Relaxed structures from a DFT study of an O vacancy in amorphous Ga-Zn oxide (Ga:Zn = 1:1)

They can include metastable forms and reference structures, such as a clean host or a free molecule. Learned potentials proposed many of the starting structures, and made any amorphous part.

A periodic cell (Ga36O89Zn36, charge +2), relaxed in r2SCAN:
161
Lattice="12.6629 0 0 0 12.6629 0 0 0 12.6629" pbc="T T T"
O 12.042 12.004 0.045
Ga 1.381 5.171 0.085
Zn 4.176 6.591 0.108
O 6.61 1.519 0.305
Ga 0.59 10.612 0.257
Zn 7.622 12.408 0.284
Zn 2.339 0.435 0.443
O 9.3 0.725 0.44
O 3.611 1.895 0.472
Ga 3.594 9.867 0.499
O 2.308 11.165 0.508
Ga 12.343 7.84 0.959
Ga 10.909 0.319 1.192
O 11.91 1.912 1.234
O 8.162 3.667 1.205
O 0.472 4.151 1.377
O 8.906 6.365 1.423
Ga 7.031 6.387 1.526
Ga 7.702 9.525 1.541
Ga 9.661 4.594 1.566
O 0.443 9.401 1.628
O 7.087 11.227 1.708
Zn 6.94 2.529 2.097
O 4.275 6.485 2.1
O 6.583 8.146 2.105
O 1.46 0.594 2.204
O 3.764 9.359 2.221
Ga 3.896 2.219 2.26
Ga 0.705 2.34 2.409
O 5.232 3.439 2.353
O 11.672 6.896 2.356
O 9.31 9.197 2.475
Ga 4.887 8.064 2.839
O 10.562 12.116 2.803
O 4.346 0.504 2.902
O 2.433 3.029 2.975
Zn 12.366 5.19 3.009
Zn 9.906 7.365 2.979
Zn 1.844 9.363 2.961
O 10.624 4.294 3.054
Ga 4.792 5.029 3.136
Zn 6.12 12.236 3.12
O 6.624 5.594 3.164
O 7.394 1.193 3.49
Ga 2.648 12.612 3.453
Ga 10.097 10.441 3.565
Zn 9.151 0.388 3.866
O 2.485 10.851 4.047
O 0.031 2.538 4.157
O 1.377 8.093 4.339
O 9.194 6.539 4.543
Ga 7.779 5.369 4.595
Zn 10.308 3.347 4.706
O 0.823 5.211 4.728
O 3.876 5.294 4.689
O 4.739 8.278 4.66
O 5.91 11.096 4.665
O 8.845 11.257 4.691
Zn 1.793 3.421 4.75
O 8.267 3.622 4.801
O 11.252 9.606 4.782
Zn 4.223 10.245 4.886
Zn 2.45 6.585 4.963
Ga 7.101 2.217 5.083
O 2.379 0.606 5.155
Zn 12.337 1.067 5.224
O 10.295 1.383 5.269
O 5.371 2.652 5.292
Ga 12.636 8.483 5.395
Ga 7.402 10.642 5.665
Zn 3.93 1.48 5.81
Zn 1.752 11.457 5.812
Ga 5.96 7.723 5.934
O 7.511 8.795 5.925
O 6.816 6.069 6.059
Zn 4.504 4.232 6.168
Zn 8.882 7.486 6.153
Ga 12.55 5.296 6.3
O 0.033 12.192 6.251
O 7.727 0.993 6.37
O 2.747 3.118 6.402
O 11.013 4.306 6.368
Zn 11.317 10.765 6.441
O 12.055 7.066 6.563
O 3.255 10.488 6.684
Ga 9.536 0.741 6.842
O 2.403 7.148 6.859
O 0.105 9.483 7.037
O 4.752 0.407 7.221
O 9.944 11.676 7.337
O 6.974 11.097 7.436
O 5.183 8.105 7.546
Ga 6.543 0.224 7.61
Zn 3.234 8.745 7.575
Ga 9.9 4.797 7.734
O 9.459 6.629 7.775
Ga 1.758 3.056 7.929
O 8.368 3.886 7.854
O 5.165 4.306 7.915
O 0.933 4.799 7.898
Zn 6.912 5.122 7.877
O 0.256 2.046 8.046
Ga 3.82 11.685 7.971
Zn 0.51 0.074 8.087
Ga 12.329 8.092 8.165
Ga 2.099 6.269 8.387
Zn 6.404 9.45 8.526
O 9.788 1.383 8.588
O 2.369 12.537 8.702
O 6.603 1.399 9.025
Zn 5.184 2.726 8.958
Zn 8.213 2.436 9.147
Zn 5.045 6.693 9.069
Zn 11.398 2.32 9.211
O 4.869 10.85 9.25
Zn 10.213 11.922 9.226
Ga 9.344 7.599 9.331
O 2.936 2.735 9.377
O 10.819 4.435 9.4
O 0.61 6.986 9.36
O 10.987 8.525 9.357
O 2.664 8.858 9.449
O 8.026 8.817 9.539
O 3.367 5.872 9.575
O 12.09 12.273 9.57
O 6.775 5.969 9.671
Zn 12.604 5.174 9.825
Ga 2.73 1.008 10.095
O 5.52 8.318 10.135
Ga 4.067 9.276 10.527
Zn 3.42 4.27 10.669
O 4.433 0.668 10.818
O 10.04 10.817 10.773
Ga 5.463 11.797 10.76
O 5.22 3.395 10.921
O 8.316 3.51 10.884
Ga 9.715 4.721 10.924
O 9.311 6.516 10.867
Zn 1.545 8.081 10.992
Ga 11.313 9.537 10.953
Zn 8.246 10.185 10.967
O 11.474 1.992 11.143
Zn 6.636 4.703 11.135
Zn 6.961 7.549 11.102
O 7.215 11.793 11.131
Ga 12.388 0.375 11.174
O 0.444 9.741 11.287
O 1.493 0.848 11.405
O 0.534 4.223 11.353
O 4.683 10.522 11.85
Ga 5.089 1.951 12.065
O 3.342 8.305 12.126
O 3.148 5.019 12.412
O 7.95 8.856 12.45
Zn 8.503 2.334 12.454
Ga 12.022 3.204 12.498
O 6.25 6.17 12.522
O 0.849 6.92 12.534
O 11.027 8.478 12.468
O 10.557 4.404 12.557
Zn 9.42 7.533 12.588

A periodic cell (Ga36O89Zn36, charge +2), relaxed in HSE06:
161
Lattice="12.6629 0 0 0 12.6629 0 0 0 12.6629" pbc="T T T"
O 12.046 12.006 0.046
Ga 1.371 5.171 0.086
Zn 4.168 6.585 0.117
O 6.612 1.524 0.3
Ga 0.582 10.609 0.257
Zn 7.622 12.412 0.282
Zn 2.353 0.428 0.434
O 9.31 0.717 0.425
O 3.626 1.888 0.464
Ga 3.579 9.859 0.494
O 2.299 11.155 0.503
Ga 12.343 7.838 0.963
Ga 10.908 0.317 1.189
O 11.915 1.906 1.234
O 8.175 3.652 1.22
O 0.469 4.146 1.375
O 8.899 6.357 1.425
Ga 7.027 6.396 1.527
Ga 7.706 9.525 1.542
Ga 9.658 4.593 1.572
O 0.442 9.398 1.622
O 7.092 11.223 1.705
Zn 6.929 2.532 2.095
O 4.29 6.489 2.102
O 6.584 8.15 2.104
O 1.476 0.594 2.192
Ga 3.893 2.221 2.248
O 3.757 9.343 2.209
Ga 0.709 2.329 2.406
O 5.223 3.442 2.362
O 11.671 6.896 2.356
O 9.309 9.201 2.48
Ga 4.891 8.069 2.836
O 10.557 12.115 2.798
O 4.349 0.507 2.88
O 2.432 3.022 2.962
Zn 12.359 5.184 3.006
Zn 9.904 7.365 2.976
Zn 1.838 9.361 2.967
O 10.616 4.295 3.059
Ga 4.794 5.034 3.137
Zn 6.124 12.236 3.118
O 6.624 5.592 3.157
Ga 2.662 12.614 3.438
O 7.397 1.199 3.495
Ga 10.098 10.444 3.566
Zn 9.15 0.383 3.874
O 2.498 10.858 4.033
O 0.045 2.52 4.148
O 1.364 8.095 4.347
O 9.181 6.545 4.541
Ga 7.769 5.378 4.591
Zn 1.79 3.406 4.74
Zn 10.28 3.368 4.723
O 0.818 5.2 4.738
O 3.879 5.301 4.684
O 4.76 8.291 4.651
O 5.914 11.106 4.67
O 8.845 11.252 4.691
O 8.25 3.634 4.811
O 11.261 9.617 4.776
Zn 4.228 10.25 4.888
Zn 2.43 6.574 4.972
O 2.4 0.608 5.132
Ga 7.102 2.216 5.085
Zn 12.311 1.063 5.219
O 10.287 1.389 5.276
O 5.376 2.645 5.294
Ga 12.627 8.483 5.403
Ga 7.401 10.648 5.668
Zn 3.939 1.474 5.818
Zn 1.772 11.477 5.793
Ga 5.96 7.736 5.936
O 7.505 8.806 5.939
O 6.824 6.091 6.056
Zn 4.497 4.219 6.158
Zn 8.863 7.479 6.155
Ga 12.55 5.293 6.305
O 0.052 12.198 6.253
O 7.731 0.999 6.372
O 2.74 3.11 6.401
O 11.011 4.316 6.38
Zn 11.333 10.776 6.434
O 12.057 7.06 6.564
O 3.257 10.495 6.685
Ga 9.534 0.744 6.848
O 2.403 7.148 6.864
O 0.085 9.469 7.045
O 4.758 0.397 7.222
O 9.96 11.687 7.334
O 6.983 11.109 7.434
O 5.181 8.111 7.543
Ga 6.546 0.23 7.608
Zn 3.229 8.75 7.575
Ga 9.902 4.805 7.746
O 9.459 6.632 7.78
Ga 1.765 3.061 7.931
O 8.376 3.899 7.863
O 5.169 4.308 7.902
O 0.938 4.799 7.896
Zn 6.911 5.12 7.871
Ga 3.825 11.683 7.973
Zn 0.522 0.085 8.092
O 0.268 2.054 8.056
Ga 12.314 8.08 8.166
Ga 2.092 6.273 8.386
Zn 6.405 9.451 8.523
O 9.789 1.389 8.584
O 2.382 12.541 8.701
O 6.607 1.41 9.011
Zn 5.187 2.737 8.959
Zn 8.219 2.442 9.145
Zn 5.04 6.702 9.07
Zn 11.404 2.304 9.218
O 4.871 10.85 9.248
Zn 10.229 11.922 9.224
Ga 9.335 7.591 9.337
O 2.934 2.733 9.377
O 10.816 4.444 9.407
O 0.606 6.984 9.353
O 10.984 8.498 9.368
O 8.024 8.81 9.542
O 2.666 8.856 9.452
O 3.364 5.866 9.559
O 12.091 12.308 9.575
O 6.765 5.97 9.668
Zn 12.6 5.175 9.827
Ga 2.74 1.008 10.092
O 5.517 8.323 10.138
Ga 4.063 9.269 10.529
Zn 3.423 4.275 10.668
O 4.441 0.664 10.814
O 10.046 10.796 10.757
Ga 5.455 11.785 10.762
O 5.219 3.396 10.923
O 8.32 3.513 10.889
Ga 9.717 4.718 10.93
O 9.301 6.508 10.869
Zn 1.543 8.085 10.996
Ga 11.307 9.516 10.957
Zn 8.25 10.18 10.969
Zn 6.639 4.705 11.131
Zn 6.953 7.548 11.1
O 7.199 11.775 11.141
Ga 12.4 0.383 11.185
O 11.492 1.996 11.152
O 0.43 9.736 11.292
O 1.507 0.839 11.398
O 0.52 4.232 11.361
O 4.656 10.522 11.843
Ga 5.097 1.948 12.055
O 3.34 8.302 12.123
O 3.132 5.024 12.408
Zn 8.506 2.335 12.463
Ga 12.02 3.208 12.508
O 6.253 6.173 12.526
O 0.85 6.92 12.546
O 11.027 8.463 12.47
O 7.954 8.853 12.457
O 10.549 4.396 12.563
Zn 9.416 7.525 12.587

A periodic cell (Ga36O89Zn36, charge +2), relaxed in r2SCAN:
161
Lattice="12.6629 0 0 0 12.6629 0 0 0 12.6629" pbc="T T T"
O 12.045 12.014 0.034
Ga 1.378 5.204 0.101
Ga 0.603 10.62 0.202
O 6.619 1.521 0.294
Zn 7.613 12.408 0.271
Zn 2.311 0.487 0.436
O 9.313 0.686 0.413
O 3.62 1.914 0.441
O 2.314 11.221 0.438
Ga 3.54 9.877 0.527
Ga 12.312 7.867 0.956
Ga 10.917 0.32 1.19
O 11.905 1.926 1.237
O 8.235 3.608 1.23
O 0.468 4.168 1.386
O 8.938 6.364 1.466
Ga 9.69 4.596 1.577
Ga 7.053 6.386 1.557
O 0.481 9.413 1.581
Ga 7.694 9.533 1.553
O 7.078 11.236 1.704
O 4.327 6.519 2.001
Zn 6.936 2.539 2.081
O 6.609 8.147 2.149
O 1.451 0.607 2.205
Ga 3.891 2.23 2.234
O 3.783 9.401 2.261
Ga 0.695 2.356 2.418
O 5.234 3.432 2.386
O 11.697 6.951 2.398
O 9.31 9.216 2.479
Ga 4.89 8.063 2.834
O 10.565 12.139 2.81
O 4.336 0.515 2.882
O 2.431 3.033 2.966
Zn 12.377 5.224 3.01
Zn 9.918 7.388 2.997
Zn 1.83 9.373 2.968
O 10.64 4.33 3.08
Ga 4.773 5.066 3.066
Zn 6.106 12.25 3.106
O 6.619 5.584 3.173
O 7.38 1.205 3.493
Ga 2.645 12.635 3.456
Ga 10.104 10.461 3.56
Zn 9.143 0.406 3.863
O 2.47 10.872 4.048
O 0.039 2.538 4.173
O 1.372 8.118 4.361
O 3.864 5.307 4.635
Ga 7.775 5.389 4.59
O 9.162 6.595 4.558
Zn 1.806 3.426 4.749
Zn 10.306 3.352 4.709
O 0.826 5.216 4.728
O 4.749 8.27 4.682
O 5.895 11.101 4.651
O 8.834 11.264 4.678
O 8.264 3.644 4.791
O 11.261 9.637 4.775
Zn 4.208 10.237 4.853
Zn 2.433 6.586 4.955
Ga 7.096 2.244 5.076
O 2.385 0.618 5.163
Zn 12.346 1.064 5.237
O 10.299 1.388 5.268
O 5.377 2.647 5.404
Ga 12.618 8.493 5.41
Ga 7.388 10.693 5.654
Zn 1.782 11.467 5.829
Zn 3.918 1.477 5.871
Ga 5.905 7.72 6.015
Zn 4.486 4.275 6.144
O 6.828 6.105 6.062
O 7.437 8.857 6.113
Zn 8.811 7.505 6.17
Ga 12.536 5.292 6.29
O 0.055 12.191 6.268
O 7.725 1.018 6.357
O 2.749 3.14 6.417
O 10.999 4.31 6.366
Zn 11.315 10.785 6.444
O 12.018 7.06 6.546
O 3.268 10.432 6.683
Ga 9.526 0.759 6.839
O 2.425 7.111 6.856
O 0.039 9.469 7.07
O 4.711 0.338 7.258
O 9.936 11.694 7.328
O 6.999 11.198 7.423
Ga 6.514 0.314 7.605
Zn 3.245 8.696 7.594
Ga 9.904 4.811 7.74
O 5.207 8.05 7.703
O 8.389 3.869 7.808
Zn 6.962 5.127 7.845
O 9.412 6.64 7.79
Ga 1.755 3.077 7.945
O 5.136 4.463 7.907
O 0.878 4.79 7.89
Ga 3.846 11.574 8.015
Zn 0.528 0.045 8.114
O 0.284 2.022 8.081
Ga 12.193 8.078 8.168
Zn 6.487 9.516 8.332
Ga 2.02 6.284 8.39
O 9.772 1.388 8.594
O 2.379 12.405 8.75
Zn 5.124 2.849 8.943
O 6.547 1.525 8.978
Zn 8.208 2.465 9.147
Zn 4.984 6.412 9.113
Zn 11.396 2.317 9.208
Zn 10.179 11.957 9.224
O 0.512 6.995 9.343
O 4.912 10.649 9.264
O 2.966 2.671 9.358
O 10.808 4.446 9.41
Ga 9.213 7.582 9.356
O 10.849 8.534 9.357
O 2.652 8.758 9.447
O 3.213 5.697 9.558
O 7.798 8.742 9.614
O 12.058 12.29 9.575
O 6.844 5.904 9.653
Zn 12.595 5.168 9.864
Ga 2.745 0.945 10.08
Ga 4.015 9.055 10.608
O 9.954 10.818 10.738
O 4.425 0.552 10.843
Zn 3.312 4.188 10.763
O 5.065 7.592 10.754
Ga 5.417 11.653 10.79
O 5.184 3.384 10.924
O 8.337 3.49 10.893
Ga 9.71 4.73 10.938
O 9.296 6.526 10.896
Zn 1.421 8.087 10.986
Ga 11.233 9.552 10.954
Zn 8.184 10.171 11.008
O 11.458 2.011 11.147
Zn 6.929 7.473 11.11
O 7.171 11.79 11.121
Ga 12.379 0.398 11.17
Zn 6.652 4.656 11.16
O 0.368 9.769 11.232
O 1.485 0.879 11.381
O 0.588 4.191 11.354
O 4.749 10.316 11.865
Ga 5.103 1.898 12.024
O 3.038 8.379 12.223
O 3.147 5.08 12.448
Zn 8.543 2.312 12.454
Ga 12.036 3.216 12.497
Zn 4.249 6.672 12.538
O 0.678 6.874 12.465
O 10.975 8.539 12.502
O 7.92 8.845 12.466
O 10.581 4.431 12.558
O 6.381 6.049 12.565
Zn 9.399 7.531 12.615

A periodic cell (Ga36O89Zn36, charge +2), relaxed in HSE06:
161
Lattice="12.6629 0 0 0 12.6629 0 0 0 12.6629" pbc="T T T"
O 12.048 12.017 0.036
Ga 1.369 5.203 0.1
Ga 0.594 10.618 0.206
O 6.62 1.525 0.29
Zn 7.612 12.412 0.27
Zn 2.324 0.478 0.428
O 9.32 0.679 0.398
O 3.634 1.907 0.435
O 2.304 11.211 0.438
Ga 3.527 9.872 0.524
Ga 12.311 7.864 0.962
Ga 10.915 0.32 1.187
O 11.911 1.919 1.235
O 8.247 3.593 1.246
O 0.467 4.165 1.384
O 8.932 6.358 1.469
Ga 9.687 4.595 1.583
Ga 7.05 6.394 1.558
O 0.479 9.409 1.579
Ga 7.7 9.533 1.554
O 7.083 11.232 1.701
O 4.344 6.523 2.004
Zn 6.924 2.544 2.08
O 6.612 8.151 2.147
O 1.467 0.609 2.196
Ga 3.888 2.233 2.224
O 3.777 9.387 2.249
Ga 0.698 2.344 2.416
O 5.224 3.437 2.39
O 11.695 6.949 2.399
O 9.31 9.22 2.484
Ga 4.895 8.069 2.831
O 10.559 12.137 2.803
O 4.338 0.518 2.863
O 2.429 3.027 2.955
Zn 12.37 5.218 3.008
Zn 9.914 7.386 2.995
Zn 1.824 9.371 2.976
O 10.634 4.326 3.084
Ga 4.775 5.07 3.069
Zn 6.109 12.25 3.104
O 6.62 5.584 3.168
Ga 2.656 12.636 3.443
O 7.382 1.212 3.497
Ga 10.104 10.463 3.56
Zn 9.142 0.401 3.869
O 2.482 10.877 4.036
O 0.053 2.52 4.165
O 1.358 8.12 4.37
O 3.867 5.316 4.632
Ga 7.767 5.399 4.588
O 9.152 6.599 4.558
Zn 1.801 3.413 4.74
Zn 10.278 3.372 4.726
O 0.819 5.206 4.738
O 4.768 8.282 4.674
O 5.899 11.11 4.655
O 8.835 11.26 4.678
O 8.247 3.656 4.802
O 11.268 9.646 4.77
Zn 4.214 10.24 4.857
Zn 2.414 6.577 4.966
O 2.406 0.617 5.144
Ga 7.096 2.243 5.077
Zn 12.319 1.061 5.236
O 10.289 1.395 5.276
O 5.381 2.641 5.399
Ga 12.608 8.493 5.417
Ga 7.388 10.696 5.653
Zn 1.798 11.483 5.811
Zn 3.926 1.472 5.877
Ga 5.907 7.733 6.013
Zn 4.48 4.261 6.135
O 6.835 6.126 6.06
O 7.435 8.866 6.116
Zn 8.796 7.499 6.173
Ga 12.534 5.291 6.296
O 0.071 12.196 6.271
O 7.726 1.024 6.359
O 2.743 3.132 6.414
O 10.995 4.321 6.378
Zn 11.33 10.794 6.438
O 12.02 7.056 6.55
O 3.27 10.44 6.685
Ga 9.522 0.758 6.844
O 2.422 7.115 6.863
O 0.022 9.456 7.075
O 4.718 0.332 7.258
O 9.95 11.702 7.325
O 7.008 11.206 7.418
Ga 6.517 0.317 7.603
Zn 3.244 8.702 7.597
O 5.208 8.06 7.694
O 8.392 3.883 7.819
Ga 9.904 4.819 7.752
Zn 6.958 5.127 7.84
O 9.41 6.643 7.795
Ga 1.761 3.08 7.945
O 5.141 4.458 7.893
O 0.884 4.79 7.888
Ga 3.851 11.576 8.015
Zn 0.538 0.056 8.118
O 0.293 2.03 8.085
Ga 12.186 8.068 8.17
Zn 6.493 9.522 8.328
Ga 2.016 6.285 8.389
O 9.771 1.392 8.589
O 2.391 12.413 8.747
Zn 5.127 2.855 8.943
O 6.552 1.529 8.966
Zn 8.211 2.469 9.144
Zn 4.981 6.425 9.112
Zn 11.402 2.295 9.214
Zn 10.193 11.955 9.222
O 0.513 6.992 9.338
O 4.917 10.658 9.257
O 2.964 2.668 9.356
O 10.804 4.456 9.416
Ga 9.21 7.576 9.361
O 10.851 8.508 9.369
O 3.216 5.692 9.54
O 2.656 8.758 9.451
O 7.8 8.736 9.613
O 12.058 12.324 9.579
O 6.831 5.905 9.651
Zn 12.591 5.168 9.863
Ga 2.754 0.947 10.078
Ga 4.008 9.044 10.617
O 9.959 10.795 10.72
O 4.432 0.551 10.839
Zn 3.322 4.197 10.759
O 5.061 7.591 10.762
Ga 5.409 11.646 10.788
O 5.185 3.382 10.924
O 8.341 3.491 10.897
Ga 9.71 4.726 10.943
O 9.283 6.517 10.896
Zn 1.416 8.092 10.991
Ga 11.227 9.532 10.959
Zn 8.187 10.164 11.008
Zn 6.925 7.467 11.106
O 7.157 11.77 11.134
Ga 12.391 0.404 11.181
O 11.478 2.015 11.155
Zn 6.655 4.657 11.157
O 0.354 9.766 11.24
O 1.497 0.868 11.375
O 0.574 4.201 11.362
O 4.72 10.32 11.854
Ga 5.109 1.896 12.017
O 3.036 8.376 12.222
O 3.132 5.085 12.442
Zn 8.543 2.314 12.464
Ga 12.035 3.221 12.506
Zn 4.245 6.666 12.548
O 0.682 6.876 12.479
O 10.975 8.523 12.504
O 7.926 8.844 12.472
O 10.572 4.423 12.564
O 6.39 6.048 12.568
Zn 9.394 7.524 12.614

A periodic cell (Ga36O89Zn36, charge +2), relaxed in r2SCAN:
161
Lattice="12.6629 0 0 0 12.6629 0 0 0 12.6629" pbc="T T T"
O 12.057 12.066 0.026
Zn 4.126 6.503 0.114
Ga 1.248 5.202 0.185
O 9.302 0.937 0.346
O 0.884 7.013 0.268
Ga 0.603 10.701 0.317
Zn 7.691 12.521 0.28
O 6.584 1.585 0.411
Ga 3.668 9.977 0.562
Zn 2.179 0.497 0.704
O 2.315 11.207 0.672
O 3.726 1.597 0.95
Ga 10.903 0.477 1.064
O 11.905 2.051 1.149
Ga 12.314 8.008 1.133
O 7.909 3.873 1.262
O 8.899 6.415 1.343
Ga 7.708 9.473 1.416
O 0.308 4.357 1.523
Ga 9.549 4.599 1.509
Ga 6.995 6.27 1.488
O 7.216 11.209 1.623
O 0.441 9.558 1.758
O 6.584 8.106 1.999
O 4.158 6.523 2.133
Zn 6.795 2.594 2.19
O 3.862 9.453 2.29
O 1.221 0.75 2.424
O 9.308 9.254 2.411
Ga 0.539 2.581 2.499
Ga 3.631 2.189 2.698
O 5.06 3.35 2.666
O 10.472 12.316 2.651
O 11.694 7.339 2.773
Ga 4.935 8.052 2.859
O 2.253 3.339 2.966
O 10.526 4.524 2.994
Zn 9.645 7.387 2.952
Zn 1.987 9.579 2.962
Zn 12.306 5.303 3.088
Ga 4.62 5.056 3.194
O 6.465 5.613 3.154
Zn 6.918 12.026 3.317
Ga 10.043 10.643 3.353
O 7.476 1.26 3.532
Zn 9.366 0.659 3.912
Ga 1.825 0.004 4.021
O 3.468 0.921 4.068
O 12.566 2.942 4.235
Ga 12.195 8.4 4.3
O 2.418 10.915 4.303
O 11.503 10.116 4.369
O 8.927 6.567 4.455
O 1.38 8.427 4.542
O 8.764 11.397 4.499
Zn 10.324 3.495 4.637
Ga 7.611 5.348 4.609
O 8.283 3.657 4.717
O 4.874 8.33 4.673
O 6.054 11.095 4.715
Zn 1.774 3.858 4.78
O 3.664 5.295 4.765
O 0.687 5.606 4.793
Zn 4.309 10.426 4.859
Ga 7.186 2.264 5.172
Zn 2.369 6.745 5.186
O 10.364 1.556 5.348
O 0.557 0.024 5.381
O 5.526 2.815 5.525
O 11.29 7.582 5.651
Ga 7.556 10.6 5.704
Zn 4.062 1.58 5.79
Zn 12.435 1.775 5.801
Zn 11.835 11.431 5.813
Ga 6.148 7.752 5.911
O 7.738 8.766 5.88
O 6.571 5.939 6.045
Zn 9.322 7.599 6.026
Zn 1.662 9.903 5.968
Ga 12.036 5.921 6.069
O 10.864 4.525 6.224
O 2.7 3.036 6.321
Zn 4.528 4.363 6.264
O 7.79 0.981 6.394
O 3.474 10.306 6.695
Ga 9.598 0.766 6.85
O 4.782 0.28 7.029
O 2.568 7.132 7.091
O 10.454 11.797 7.05
O 7.289 11.142 7.445
Ga 6.553 0.182 7.598
O 5.466 8.155 7.57
O 0.545 9.612 7.562
O 0.147 2.325 7.67
Ga 9.864 4.804 7.725
O 9.372 6.613 7.74
Zn 3.568 8.659 7.742
O 8.357 3.814 7.818
O 12.414 6.29 7.799
Zn 6.895 5.037 7.892
Ga 3.929 11.597 7.938
Ga 1.853 2.969 7.962
O 5.078 4.351 8.081
Ga 12.621 8.035 8.346
O 9.826 1.294 8.61
Zn 6.583 9.557 8.571
Ga 2.289 6.29 8.68
O 1.696 4.554 8.916
O 2.526 12.179 8.925
O 6.548 1.373 9.001
Zn 11.453 2.324 9.041
Zn 5.1 2.668 9.043
Zn 10.641 11.773 8.972
Zn 8.211 2.353 9.127
Zn 5.282 6.778 9.053
Zn 1.249 10.69 9.196
O 5.227 11.044 9.153
O 3.085 2.36 9.254
Ga 9.468 7.605 9.265
O 10.773 4.353 9.36
O 11.143 8.463 9.419
O 2.796 9.341 9.439
O 8.171 8.837 9.528
O 12.475 11.991 9.581
Zn 12.614 5.215 9.656
O 6.912 5.956 9.707
O 0.963 7.162 9.747
O 3.667 6.233 9.874
Ga 2.827 0.794 10.185
O 5.645 8.449 10.16
Zn 3.318 4.381 10.544
O 10.187 10.847 10.617
Ga 4.143 9.247 10.65
O 8.181 3.518 10.815
Ga 9.616 4.695 10.812
O 9.431 6.521 10.82
Ga 5.579 11.85 10.779
Zn 8.38 10.261 10.882
O 4.481 0.636 11.044
O 11.612 1.921 10.955
Ga 11.383 9.529 10.961
Ga 12.516 0.326 11.083
O 5.035 3.375 11.072
Zn 6.472 4.676 11.095
Zn 7.047 7.543 11.084
O 7.319 11.813 11.187
Zn 1.593 8.016 11.345
O 0.54 9.785 11.336
O 1.589 0.808 11.522
O 0.274 4.426 11.452
O 4.719 10.575 11.865
O 3.368 8.366 12.208
Ga 4.966 1.959 12.295
Ga 11.888 3.188 12.329
O 8.03 8.868 12.348
O 2.979 5.018 12.37
Zn 8.331 2.505 12.481
O 10.313 4.215 12.49
O 6.174 6.162 12.498
Zn 9.476 7.534 12.49
O 11.069 8.556 12.548
